Relaxed structures from a DFT study of Ti(NH2)I adsorbed on N/Ti-terminated TiN(100)

They can include metastable forms and reference structures, such as a clean host or a free molecule. Learned potentials proposed many of the starting structures, and made any amorphous part.

A slab (H2IN49Ti49), relaxed in rev-vdW-DF2 with the first 48 atoms held:
101
Lattice="10.7848 0 0 -4.148 9.9552 0 0 0 22.5" pbc="T T F"
N 0.01 0 6
Ti 2.084 0.415 6
N 4.158 0.83 6
Ti 6.232 1.244 6
N 8.306 1.659 6
Ti -0.405 2.074 6
N 1.669 2.489 6
Ti 3.743 2.904 6
N 5.817 3.318 6
Ti 7.891 3.733 6
N -0.82 4.148 6
Ti 1.254 4.563 6
N 3.328 4.978 6
Ti 5.402 5.392 6
N 7.476 5.807 6
Ti -1.234 6.222 6
N 0.84 6.637 6
Ti 2.914 7.052 6
N 4.988 7.466 6
Ti 7.062 7.881 6
N -1.649 8.296 6
Ti 0.425 8.711 6
N 2.499 9.126 6
Ti 4.573 9.54 6
Ti 0.01 0 8.115
N 2.084 0.415 8.115
Ti 4.158 0.83 8.115
N 6.232 1.244 8.115
Ti 8.306 1.659 8.115
N -0.405 2.074 8.115
Ti 1.669 2.489 8.115
N 3.743 2.904 8.115
Ti 5.817 3.318 8.115
N 7.891 3.733 8.115
Ti -0.82 4.148 8.115
N 1.254 4.563 8.115
Ti 3.328 4.978 8.115
N 5.402 5.392 8.115
Ti 7.476 5.807 8.115
N -1.234 6.222 8.115
Ti 0.84 6.637 8.115
N 2.914 7.052 8.115
Ti 4.988 7.466 8.115
N 7.062 7.881 8.115
Ti -1.649 8.296 8.115
N 0.425 8.711 8.115
Ti 2.499 9.126 8.115
N 4.573 9.54 8.115
N 0.01 0.002 10.237
Ti 2.081 0.419 10.209
N 4.161 0.83 10.241
Ti 6.252 1.265 10.232
N 8.306 1.663 10.245
Ti -0.434 2.09 10.234
N 1.666 2.487 10.242
Ti 3.754 2.909 10.22
Ti 1.245 4.56 10.22
N 3.33 4.979 10.241
Ti 5.423 5.375 10.23
N 7.476 5.801 10.246
Ti -1.247 6.205 10.228
N 0.839 6.637 10.24
Ti 2.917 7.046 10.209
N 4.986 7.467 10.239
Ti 7.064 7.863 10.221
N -1.648 8.297 10.238
Ti 0.423 8.71 10.21
N 2.498 9.126 10.238
Ti 4.57 9.566 10.222
N 5.821 3.318 10.256
Ti 7.892 3.729 10.334
N -0.823 4.148 10.256
Ti 4.152 0.811 12.231
Ti 1.679 2.477 12.233
Ti 3.319 4.993 12.234
Ti 0.844 6.655 12.231
Ti 4.969 7.473 12.226
Ti -1.634 8.305 12.229
Ti 2.484 9.114 12.224
Ti -4.118 9.945 12.221
Ti 5.734 3.304 12.311
Ti -0.739 4.173 12.31
Ti 7.457 5.904 12.309
N 2.087 0.415 12.379
N 6.213 1.219 12.37
Ti 8.325 1.571 12.355
N -0.379 2.063 12.369
N 3.733 2.901 12.394
N 7.89 3.742 12.396
N 1.263 4.569 12.393
N 5.379 5.405 12.357
N -1.218 6.246 12.358
N 2.911 7.053 12.378
N 7.058 7.911 12.354
N 0.425 8.711 12.382
N 4.576 9.512 12.369
Ti 7.903 3.679 14.28
N 8.295 1.733 14.579
H 7.568 1.141 14.993
H 9.199 1.47 14.985
I 7.419 6.068 15.389

A slab (H2IN49Ti49), relaxed in rev-vdW-DF2 with the first 48 atoms held:
101
Lattice="10.7848 0 0 -4.148 9.9552 0 0 0 22.5" pbc="T T F"
N 0.01 0 6
Ti 2.084 0.415 6
N 4.158 0.83 6
Ti 6.232 1.244 6
N 8.306 1.659 6
Ti -0.405 2.074 6
N 1.669 2.489 6
Ti 3.743 2.904 6
N 5.817 3.318 6
Ti 7.891 3.733 6
N -0.82 4.148 6
Ti 1.254 4.563 6
N 3.328 4.978 6
Ti 5.402 5.392 6
N 7.476 5.807 6
Ti -1.234 6.222 6
N 0.84 6.637 6
Ti 2.914 7.052 6
N 4.988 7.466 6
Ti 7.062 7.881 6
N -1.649 8.296 6
Ti 0.425 8.711 6
N 2.499 9.126 6
Ti 4.573 9.54 6
Ti 0.01 0 8.115
N 2.084 0.415 8.115
Ti 4.158 0.83 8.115
N 6.232 1.244 8.115
Ti 8.306 1.659 8.115
N -0.405 2.074 8.115
Ti 1.669 2.489 8.115
N 3.743 2.904 8.115
Ti 5.817 3.318 8.115
N 7.891 3.733 8.115
Ti -0.82 4.148 8.115
N 1.254 4.563 8.115
Ti 3.328 4.978 8.115
N 5.402 5.392 8.115
Ti 7.476 5.807 8.115
N -1.234 6.222 8.115
Ti 0.84 6.637 8.115
N 2.914 7.052 8.115
Ti 4.988 7.466 8.115
N 7.062 7.881 8.115
Ti -1.649 8.296 8.115
N 0.425 8.711 8.115
Ti 2.499 9.126 8.115
N 4.573 9.54 8.115
Ti 2.066 0.416 10.213
N 4.147 0.837 10.232
Ti 6.239 1.23 10.212
Ti -0.412 2.06 10.22
N 1.664 2.492 10.24
Ti 3.735 2.92 10.213
N 5.818 3.316 10.234
Ti 7.9 3.719 10.213
N -0.813 4.144 10.24
Ti 1.265 4.574 10.22
Ti 5.399 5.395 10.201
N 7.49 5.798 10.23
Ti -1.218 6.219 10.213
N 4.995 7.462 10.214
Ti 7.058 7.883 10.201
N -1.647 8.296 10.234
Ti 0.441 8.71 10.212
N 2.49 9.131 10.225
N 8.304 1.644 10.259
N 3.331 4.994 10.26
N 0.853 6.644 10.259
Ti 2.931 7.09 10.334
Ti 4.544 9.51 10.334
N 6.633 9.947 10.26
Ti 4.095 0.872 12.214
Ti 1.653 2.5 12.233
Ti 5.82 3.321 12.218
Ti -0.802 4.136 12.232
Ti 7.534 5.769 12.224
Ti 5.16 7.351 12.233
Ti -1.651 8.292 12.218
Ti 0.046 0.011 12.261
N 6.202 1.3 12.343
Ti 8.314 1.702 12.257
Ti 3.332 4.94 12.262
N 5.438 5.349 12.328
Ti 0.803 6.614 12.257
N 7.115 7.865 12.329
N 0.362 8.717 12.344
Ti 2.328 9.24 12.311
N 2.068 0.417 12.383
N -0.411 2.061 12.399
N 3.735 2.918 12.383
N 7.904 3.717 12.382
N 1.264 4.574 12.399
N -1.215 6.216 12.381
N 2.977 7.129 12.578
N 4.526 9.452 12.577
Ti 3.766 8.28 14.112
N 2.148 9.37 14.563
H 6.348 0.379 14.898
H 1.278 8.959 14.911
I 5.681 6.994 15.481
